Relaxed structures from a DFT study of these cases:
- H2O adsorbed on a full inhibitor layer of bis(dimethylamino)dimethylsilane (bound by SiMe2(NMe2)2 + H* → SiC4H12N* + C2H7N; 1.7 per nm²) on amorphous HfO2 with 6.7 OH per nm²
- the reaction C4H12NOSi* + H2O → C4H13NOSi + OH* at a full inhibitor layer of bis(dimethylamino)dimethylsilane (bound by SiMe2(NMe2)2 + H* → SiC4H12N* + C2H7N; 1.7 per nm²) on amorphous HfO2 with 6.7 OH per nm²
- the reaction C4H12NSi* + H2O → C4H13NOSi + H* at a full inhibitor layer of bis(dimethylamino)dimethylsilane (bound by SiMe2(NMe2)2 + H* → SiC4H12N* + C2H7N; 1.7 per nm²) on amorphous HfO2 with 6.7 OH per nm²

They can include metastable forms and reference structures, such as a clean host or a free molecule. Learned potentials proposed many of the starting structures, and made any amorphous part.

A slab (C8H36Hf28N2O63Si2), relaxed in r2SCAN+rVV10 with the first 49 atoms held:
139
Lattice="11.0452 0 0 -0.3012 10.8186 0 0 0 32.5" pbc="T T F"
H 3.936 6.808 6
O 4.147 7.473 6.655
H 0.503 1.544 7.021
H 2.618 3.776 7.005
O 1.034 0.885 7.479
O 1.971 3.436 7.627
H 6.892 8.544 7.691
O 1.544 9.102 7.869
O 9.528 8.735 8.066
Hf 3.057 7.979 8.209
H 4.377 10.627 8.22
O 2.018 6.307 8.3
O 4.565 9.685 8.312
O 6.901 8.257 8.61
Hf -0.088 9.996 8.559
O 10.165 4.413 8.75
Hf 2.333 1.742 8.914
O 4.261 1.958 8.916
Hf 1.026 4.792 8.981
H 6.879 6.044 8.958
O 9.872 0.572 9.287
O 6.962 5.309 9.578
O 7.571 2.533 9.751
Hf 8.725 8.243 9.782
O 1.72 0.124 9.932
Hf 5.617 9.168 10.042
O 1.548 3.061 10.13
Hf 8.717 4.309 10.109
O 3.958 7.954 10.117
Hf 5.618 2.347 10.356
O 9.403 6.454 10.389
O 10.53 9.066 10.431
O 5.564 0.263 10.567
Hf 8.797 1.012 10.78
O 7.66 9.826 10.836
O 0.983 5.385 10.872
O 5.046 4.194 10.951
O 6.887 7.56 10.973
O 9.74 2.813 11.216
Hf 6.206 5.764 11.69
O 1.466 8.172 11.661
Hf 0.733 10.249 11.7
Hf -0.152 6.857 11.828
Hf 0.517 3.438 11.92
O 7.726 4.499 11.956
O 4.279 2.079 12.061
O 6.846 1.814 12.203
Hf 3.387 7.977 12.179
O 5.192 9.052 12.168
O 9.965 0.17 12.264
O 4.178 6.117 12.342
O 0.993 1.486 12.351
O 2.791 10.184 12.547
Hf 5.15 0.298 12.633
O 10.293 5.037 12.599
Hf 7.384 8.703 12.738
Hf 4.037 3.975 12.808
O 9.41 8.101 12.789
O 2.077 3.949 13.153
O 6.748 6.895 13.464
O 6.693 10.464 13.485
Hf 7.491 3.14 13.597
O 5.802 4.285 13.607
O 0.458 9.911 13.731
O 0.385 6.875 13.914
Hf 10.794 1.066 13.996
O -0.059 3.155 14.227
O 3.021 8.122 14.239
O 8.867 1.736 14.268
O 4.441 0.109 14.531
Hf 10.238 5.157 14.584
Hf 10.161 8.601 14.742
O 8.293 4.71 14.816
O 7.946 8.772 14.833
Hf 2.256 10.087 14.766
H 5.793 4.914 14.907
O 3.879 2.813 15.022
O 3.23 5.223 15.046
Hf 7.909 0.144 15.135
O 1.57 1.222 15.091
O 6.56 1.883 15.066
Hf 1.881 3.326 15.129
Hf 7.441 6.719 15.367
Hf 1.942 6.804 15.361
O 9.628 10.524 15.394
O 9.478 6.849 15.626
O 0.763 5.048 15.825
O 5.875 5.371 15.827
O 1.003 8.625 15.857
Hf 4.896 1.397 16.023
O 6.235 10.76 16.705
Hf 4.203 4.812 16.844
O 3.115 10.722 16.776
O 6.703 7.662 16.98
H 6.134 9.83 16.979
O 2.424 3.61 17.214
O 2.971 6.586 17.168
O 5.036 2.925 17.447
H 1.711 4.176 17.539
H 7.625 4.523 17.52
H 6.124 7.16 17.571
H 8.183 2.874 17.746
H 0.107 9.975 17.723
H 3.017 7.376 17.77
H 0.724 0.88 17.881
H 5.715 3.041 18.192
C 7.953 3.806 18.274
Si 2.48 10.473 18.275
C 0.641 10.719 18.313
O 5.098 5.517 18.521
H 8.876 4.174 18.742
H 4.962 9.211 18.734
N 2.887 8.839 18.834
H 3.235 1.891 19.204
N 6.884 3.58 19.249
H 0.929 8.193 19.263
H 0.261 10.706 19.338
H 4.651 0.869 19.447
H 7.808 6.701 19.364
C 4.239 8.723 19.389
C 3.559 0.88 19.457
H 4.519 7.668 19.46
H 7.584 1.658 19.725
C 1.916 8.2 19.725
Si 6.015 5.035 19.769
H 2.214 7.162 19.906
C 7.271 2.576 20.235
C 7.236 6.364 20.231
H 4.322 9.174 20.389
H 3.236 0.66 20.48
H 6.729 7.241 20.642
H 1.844 8.699 20.704
H 6.429 2.333 20.881
H 8.109 2.907 20.865
H 4.297 3.715 20.969
H 7.942 6.008 20.986
C 4.943 4.561 21.214
H 4.299 5.407 21.467
H 5.518 4.306 22.107

A slab (C4H25Hf28NO63Si), relaxed in r2SCAN+rVV10 with the first 49 atoms held:
122
Lattice="11.0452 0 0 -0.3012 10.8186 0 0 0 32.5" pbc="T T F"
H 3.936 6.808 6
O 4.147 7.473 6.655
H 0.503 1.544 7.021
H 2.618 3.776 7.005
O 1.034 0.885 7.479
O 1.971 3.436 7.627
H 6.892 8.544 7.691
O 1.544 9.102 7.869
O 9.528 8.735 8.066
Hf 3.057 7.979 8.209
H 4.377 10.627 8.22
O 2.018 6.307 8.3
O 4.565 9.685 8.312
O 6.901 8.257 8.61
Hf -0.088 9.996 8.559
O 10.165 4.413 8.75
Hf 2.333 1.742 8.914
O 4.261 1.958 8.916
Hf 1.026 4.792 8.981
H 6.879 6.044 8.958
O 9.872 0.572 9.287
O 6.962 5.309 9.578
O 7.571 2.533 9.751
Hf 8.725 8.243 9.782
O 1.72 0.124 9.932
Hf 5.617 9.168 10.042
O 1.548 3.061 10.13
Hf 8.717 4.309 10.109
O 3.958 7.954 10.117
Hf 5.618 2.347 10.356
O 9.403 6.454 10.389
O 10.53 9.066 10.431
O 5.564 0.263 10.567
Hf 8.797 1.012 10.78
O 7.66 9.826 10.836
O 0.983 5.385 10.872
O 5.046 4.194 10.951
O 6.887 7.56 10.973
O 9.74 2.813 11.216
Hf 6.206 5.764 11.69
O 1.466 8.172 11.661
Hf 0.733 10.249 11.7
Hf -0.152 6.857 11.828
Hf 0.517 3.438 11.92
O 7.726 4.499 11.956
O 4.279 2.079 12.061
O 6.846 1.814 12.203
Hf 3.387 7.977 12.179
O 5.192 9.052 12.168
O 9.959 0.167 12.265
O 0.984 1.48 12.343
O 4.175 6.113 12.335
O 2.796 10.182 12.548
Hf 5.151 0.299 12.635
O 10.296 5.034 12.596
Hf 7.382 8.698 12.742
Hf 4.032 3.993 12.783
O 9.405 8.097 12.786
O 2.086 3.895 13.158
O 6.742 6.888 13.466
O 6.688 10.458 13.491
Hf 7.483 3.13 13.607
O 5.783 4.257 13.614
O 0.456 9.906 13.728
O 0.382 6.873 13.907
Hf 10.793 1.063 13.993
O -0.063 3.151 14.231
O 3.024 8.121 14.234
O 8.862 1.728 14.267
O 4.426 0.149 14.532
Hf 10.231 5.15 14.582
Hf 10.159 8.594 14.741
O 8.286 4.704 14.807
O 7.943 8.764 14.835
Hf 2.252 10.088 14.763
H 5.787 4.902 14.918
O 3.21 5.205 15.018
Hf 7.911 0.132 15.141
O 1.579 1.217 15.079
O 6.559 1.86 15.081
O 3.891 2.835 15.208
Hf 1.877 3.328 15.153
Hf 1.943 6.796 15.348
Hf 7.437 6.702 15.375
O 9.631 10.517 15.394
O 9.476 6.841 15.62
O 0.757 5.048 15.819
O 5.871 5.361 15.832
O 0.996 8.622 15.855
Hf 4.921 1.348 16.071
O 6.24 10.711 16.71
Hf 4.195 4.759 16.824
O 3.117 10.659 16.774
O 6.703 7.652 16.986
H 6.149 9.783 16.996
O 2.985 6.581 17.133
O 2.39 3.609 17.239
O 5.094 2.893 17.513
H 0.056 10.518 17.505
H 1.698 4.166 17.616
H 6.199 7.096 17.596
H 2.976 7.362 17.743
H 0.967 1.272 18.013
C 0.967 0.205 18.254
Si 2.432 10.457 18.262
H 5.547 3.021 18.351
H 0.512 8.308 18.45
O 4.978 5.374 18.559
N 2.53 8.771 18.825
H 4.693 6.109 19.1
H 0.499 0.08 19.233
H 3.521 1.75 19.237
C 1.259 8.156 19.227
H 4.773 0.517 19.447
H 1.399 7.077 19.353
H 4.553 8.785 19.434
C 3.694 0.696 19.467
C 3.573 8.479 19.806
H 3.596 7.4 20.001
H 0.877 8.557 20.176
H 3.354 0.521 20.491
H 3.406 8.965 20.777

A slab (C4H25Hf28NO63Si), relaxed in r2SCAN+rVV10 with the first 49 atoms held:
122
Lattice="11.0452 0 0 -0.3012 10.8186 0 0 0 32.5" pbc="T T F"
H 3.936 6.808 6
O 4.146 7.474 6.655
H 0.503 1.544 7.021
H 2.618 3.776 7.005
O 1.034 0.885 7.479
O 1.971 3.436 7.627
H 6.892 8.544 7.691
O 1.544 9.102 7.87
O 9.528 8.735 8.066
Hf 3.057 7.979 8.209
H 4.377 10.627 8.22
O 2.018 6.307 8.3
O 4.565 9.685 8.312
O 6.901 8.256 8.61
Hf -0.088 9.996 8.558
O 10.165 4.413 8.75
Hf 2.333 1.742 8.914
O 4.261 1.958 8.916
Hf 1.026 4.792 8.981
H 6.879 6.044 8.958
O 9.872 0.572 9.287
O 6.962 5.309 9.578
O 7.57 2.533 9.751
Hf 8.725 8.243 9.782
O 1.72 0.124 9.932
Hf 5.617 9.168 10.042
O 1.548 3.061 10.13
Hf 8.717 4.309 10.109
O 3.958 7.954 10.117
Hf 5.618 2.347 10.356
O 9.403 6.454 10.39
O 10.53 9.066 10.431
O 5.564 0.263 10.567
Hf 8.797 1.012 10.78
O 7.66 9.826 10.836
O 0.983 5.385 10.872
O 5.046 4.194 10.951
O 6.887 7.56 10.973
O 9.74 2.813 11.216
Hf 6.206 5.764 11.69
O 1.466 8.172 11.661
Hf 0.732 10.249 11.7
Hf -0.152 6.857 11.828
Hf 0.517 3.438 11.92
O 7.726 4.499 11.956
O 4.279 2.08 12.061
O 6.846 1.814 12.203
Hf 3.387 7.977 12.179
O 5.192 9.052 12.168
O 9.957 0.164 12.266
O 0.982 1.477 12.343
O 4.173 6.113 12.33
O 2.798 10.178 12.549
Hf 5.144 0.299 12.635
O 10.297 5.032 12.595
Hf 7.38 8.701 12.741
Hf 4.027 4.004 12.774
O 9.405 8.096 12.783
O 2.087 3.87 13.16
O 6.736 6.887 13.464
O 6.68 10.459 13.492
Hf 7.482 3.126 13.609
O 5.777 4.245 13.61
O 0.458 9.906 13.73
O 0.381 6.872 13.907
Hf 10.794 1.063 13.995
O -0.065 3.15 14.238
O 3.031 8.12 14.236
O 8.862 1.725 14.26
O 4.413 0.17 14.535
Hf 10.23 5.151 14.58
Hf 10.158 8.59 14.739
O 8.285 4.701 14.801
O 7.946 8.765 14.827
Hf 2.249 10.083 14.77
H 5.797 4.875 14.919
O 3.214 5.196 14.995
Hf 7.915 0.13 15.138
O 1.582 1.218 15.087
O 6.564 1.863 15.101
Hf 1.877 3.328 15.163
O 3.903 2.853 15.277
Hf 7.424 6.699 15.369
Hf 1.95 6.792 15.354
O 9.633 10.516 15.392
O 9.464 6.84 15.619
O 0.759 5.05 15.814
O 5.881 5.328 15.834
O 1.005 8.612 15.846
Hf 4.927 1.331 16.088
O 6.244 10.681 16.7
Hf 4.19 4.731 16.813
O 3.131 10.649 16.791
O 6.643 7.668 16.943
H 6.167 9.737 16.944
O 2.985 6.534 17.131
O 2.368 3.624 17.255
H 6.056 7.167 17.529
O 5.07 2.858 17.574
H 1.688 4.205 17.616
H 0.689 0.621 17.832
H 3.08 7.295 17.766
H 0.161 9.697 17.865
Si 2.516 10.357 18.295
C 0.671 10.523 18.357
H 5.237 2.804 18.516
O 4.975 5.529 18.499
H 5.059 9.215 18.68
H 5.762 5.14 18.886
N 3.006 8.75 18.851
H 3.192 1.798 19.231
H 4.71 7.651 19.424
H 1.09 8.056 19.394
C 4.384 8.692 19.359
H 0.319 10.601 19.389
C 3.551 0.795 19.474
H 4.645 0.798 19.473
C 2.101 8.093 19.798
H 2.44 7.067 19.972
H 4.474 9.152 20.353
H 3.236 0.565 20.496
H 2.07 8.602 20.774
